Relaxed crystal structures

Li2Al (Cmcm), relaxed in r2SCAN:
{"group": "Cmcm", "cell": {"a": 8.406, "b": 5.254, "c": 4.542}, "sites": [["Li", "8g", 0.159, 0.148, 0.25], ["Al", "4c", 0, 0.6323, 0.25]]}

Li2Ag (Pnma), relaxed in r2SCAN:
{"group": "Pnma", "cell": {"a": 5.594, "b": 4.162, "c": 8.418}, "sites": [["Li", "4c", 0.1049, 0.25, 0.7462], ["Li", "4c", 0.1446, 0.25, 0.0816], ["Ag", "4c", 0.1368, 0.25, 0.4171]]}

MgAuAl (Pnma), relaxed in PBE:
{"group": "Pnma", "cell": {"a": 6.666, "b": 4.131, "c": 8.038}, "sites": [["Mg", "4c", 0.035, 0.25, 0.6686], ["Al", "4c", 0.1478, 0.25, 0.0508], ["Au", "4c", 0.2679, 0.25, 0.3588]]}

MgAgAl (Pnma), relaxed in r2SCAN:
{"group": "Pnma", "cell": {"a": 6.224, "b": 4.262, "c": 8.262}, "sites": [["Mg", "4c", 0.0499, 0.25, 0.6628], ["Al", "4c", 0.1458, 0.25, 0.0312], ["Ag", "4c", 0.2623, 0.25, 0.3396]]}

MgPdAl (Pnma), relaxed in r2SCAN:
{"group": "Pnma", "cell": {"a": 6.109, "b": 4.121, "c": 7.952}, "sites": [["Mg", "4c", 0.0423, 0.25, 0.6677], ["Al", "4c", 0.1476, 0.25, 0.0413], ["Pd", "4c", 0.2642, 0.25, 0.3513]]}

LiAuAl (P63/mmc), relaxed in r2SCAN:
{"group": "P6_3/mmc", "cell": {"a": 4.452, "c": 5.483}, "sites": [["Li", "2a", 0, 0, 0], ["Au", "2c", "1/3", "2/3", 0.25], ["Al", "2d", "1/3", "2/3", 0.75]]}

NaAuAl (Pnma), relaxed in r2SCAN:
{"group": "Pnma", "cell": {"a": 7.495, "b": 4.203, "c": 7.574}, "sites": [["Na", "4c", 0.0127, 0.25, 0.6555], ["Al", "4c", 0.1358, 0.25, 0.0603], ["Au", "4c", 0.2968, 0.25, 0.365]]}
